Relaxed structures: Pm-3m BaSnO3(100) on I4/mmm Ba2SnO4(001)

1 cell of BaSnO3(100) on 1 of Ba2SnO4(001), with [001] along [010]; the film is strained by +0.5% and +0.5% in the plane and −0.1% along its normal. The learned potential PET-MAD placed the film on the substrate, for up to three pairs of terminations. DFT then relaxed up to 6 Å on each side of the interface, with the rest of the substrate held and the rest of the film rigid, and the same atoms of each slab alone.

The interface (11 Ba, 27 O and 8 Sn atoms), relaxed in r2SCAN+rVV10:
46
Lattice="4.1438 0 0 0 4.1438 0 0 0 51.2" pbc="T T F"
O 4.139 0.004 6.65
Ba 2.072 2.072 6.748
O 2.069 0.001 8.692
Sn 4.14 0.001 8.69
O 4.142 2.074 8.693
Ba 2.067 2.071 10.635
O 4.143 0.005 10.758
O 2.072 2.072 13.255
Ba 0 0 13.38
O 2.072 0 15.326
O 0 2.072 15.326
Sn 2.072 2.072 15.326
Ba 0 0 17.272
O 2.072 2.072 17.397
O 0.001 4.143 19.889
Ba 2.073 2.071 20.031
Sn 0.001 4.143 21.941
O 0.002 2.071 21.968
O 2.073 4.143 21.967
Ba 2.073 2.071 24.023
O 0.001 4.143 24.005
O 0.002 2.072 26.061
Sn 0.001 4.143 26.057
O 2.073 4.143 26.061
O 0.002 0 28.108
Ba 2.073 2.071 28.111
Sn 0.002 0 30.162
O 2.074 0 30.161
O 0.002 2.072 30.161
O 0.001 0 32.213
Ba 2.073 2.072 32.213
Sn 0.001 0 34.273
O 2.073 0 34.273
O 0.001 2.072 34.273
O 0.001 0 36.333
Ba 2.073 2.072 36.333
Sn 0.001 0 38.392
O 2.073 0 38.392
O 0.001 2.072 38.392
O 0.001 0.001 40.45
Ba 2.071 2.07 40.419
O 0.002 2.07 42.492
Sn 0.001 4.143 42.515
O 2.073 4.142 42.493
Ba 2.073 2.07 44.418
O 4.141 4.142 44.55

The strained slab of Pm-3m BaSnO3(100) alone (5 Ba, 15 O and 5 Sn atoms), relaxed in r2SCAN+rVV10:
25
Lattice="4.1438 0 0 0 4.1438 0 0 0 32" pbc="T T F"
Sn 0.001 0.001 6.783
O 2.073 0.001 6.773
O 0.001 2.073 6.773
O 0.001 0.001 8.797
Ba 2.072 2.072 8.753
O 2.073 0.001 10.847
O 0.001 2.073 10.847
Sn 0.001 0.001 10.855
O 0.001 0.002 12.903
Ba 2.073 2.074 12.903
Sn 0.001 0.002 14.963
O 2.073 0.002 14.963
O 0.001 2.074 14.963
O 0.001 0.002 17.023
Ba 2.073 2.074 17.023
Sn 0.001 0.002 19.082
O 2.073 0.002 19.082
O 0.001 2.074 19.082
O 0 0.002 21.14
Ba 2.071 2.072 21.109
Sn 0.001 0 23.205
O 2.072 0 23.182
O 0.001 2.072 23.182
Ba 2.073 2.071 25.108
O 4.141 0 25.239

The interface (11 Ba, 27 O and 8 Sn atoms), relaxed in r2SCAN+rVV10:
46
Lattice="4.1438 0 0 0 4.1438 0 0 0 51.84" pbc="T T F"
O 4.139 0.004 6.744
Ba 2.072 2.072 6.842
O 2.069 0.001 8.786
Sn 4.14 0.001 8.783
O 4.142 2.074 8.786
Ba 2.067 2.071 10.728
O 4.143 0.005 10.852
O 2.072 2.072 13.349
Ba 0 0 13.473
O 2.072 0 15.42
O 0 2.072 15.42
Sn 2.072 2.072 15.42
Ba 0 0 17.366
O 2.072 2.072 17.491
O 0.002 4.142 19.989
Ba 2.073 2.07 20.111
O 0.002 2.07 22.053
Sn 0.002 4.142 22.056
O 2.074 4.141 22.053
Ba 2.072 2.069 23.992
O 0.003 4.142 24.12
O 2.072 2.069 26.612
Ba 4.143 4.141 26.754
O 0.001 2.069 28.691
Sn 2.072 2.069 28.664
O 2.072 4.142 28.691
O 2.073 2.07 30.729
Ba 4.143 4.141 30.746
O 0 2.07 32.781
Sn 2.072 2.07 32.781
O 2.072 4.141 32.781
O 2.072 2.07 34.841
Ba 0 4.141 34.841
O 0 2.07 36.901
Sn 2.072 2.07 36.901
O 2.072 4.141 36.901
O 2.072 2.07 38.961
Ba 0 4.141 38.961
O 0.001 2.069 41.015
Sn 2.073 2.069 41.009
O 2.075 4.141 41.014
O 2.072 2.068 43.065
Ba 4.143 4.138 43.119
Sn 2.07 2.068 45.085
O 4.142 2.067 45.097
O 2.075 4.139 45.098

The strained slab of Pm-3m BaSnO3(100) alone (5 Ba, 15 O and 5 Sn atoms), relaxed in r2SCAN+rVV10:
25
Lattice="4.1438 0 0 0 4.1438 0 0 0 32" pbc="T T F"
O 2.072 2.07 6.765
Ba 0 4.141 6.904
O 0 2.07 8.826
Sn 2.072 2.07 8.795
O 2.072 4.142 8.826
O 2.072 2.071 10.867
Ba 0 4.142 10.889
O 0 2.071 12.92
Sn 2.072 2.071 12.92
O 2.072 4.143 12.92
O 2.072 2.071 14.98
Ba 0 4.143 14.98
O 0 2.071 17.04
Sn 2.072 2.071 17.04
O 2.072 4.143 17.04
O 2.072 2.071 19.099
Ba 0 4.143 19.099
Sn 2.073 2.07 21.148
O 0.001 2.07 21.154
O 2.075 4.143 21.153
O 2.072 2.07 23.204
Ba 4.143 4.14 23.258
Sn 2.071 2.069 25.224
O 4.143 2.068 25.236
O 2.075 4.14 25.237
